Relaxed crystal structures

Sb2S3 (P-3m1), relaxed in HSE06+D3:
{"group": "P-3m1", "cell": {"a": 3.833, "c": 9.225}, "sites": [["Sb", "2d", "1/3", "2/3", 0.1936], ["S", "1a", 0, 0, 0], ["S", "2d", "1/3", "2/3", 0.6527]]}

Sb2Se3 (P21/c), relaxed in HSE06+D3:
{"group": "P2_1/c", "cell": {"a": 4.086, "b": 9.837, "c": 13.493, "beta": 107.08}, "sites": [["Sb", "4e", 0.0782, 0.1724, 0.49], ["Sb", "4e", 0.3459, 0.1766, 0.7577], ["Se", "4e", 0.096, 0.6, 0.6021], ["Se", "4e", 0.347, 0.0864, 0.3448], ["Se", "4e", 0.3993, 0.6988, 0.38]]}

As2Se3 (C2), relaxed in HSE06+D3:
{"group": "C2", "cell": {"a": 11.765, "b": 4.109, "c": 12.041, "beta": 123.68}, "sites": [["As", "4c", 0.1873, 0.623, 0.0809], ["As", "4c", 0.1806, 0.611, 0.3506], ["Se", "4c", 0.1012, 0.9973, 0.894], ["Se", "4c", 0.1047, 0.9901, 0.4484], ["Se", "4c", 0.2949, 0.9644, 0.2764]]}

Sb2Te3 (Pnma), relaxed in HSE06+D3:
{"group": "Pnma", "cell": {"a": 12.279, "b": 4.146, "c": 12}, "sites": [["Sb", "4c", 0.0197, 0.25, 0.1697], ["Sb", "4c", 0.3512, 0.25, 0.9564], ["Te", "4c", 0.0606, 0.25, 0.6363], ["Te", "4c", 0.22, 0.25, 0.2983], ["Te", "4c", 0.3685, 0.25, 0.5494]]}
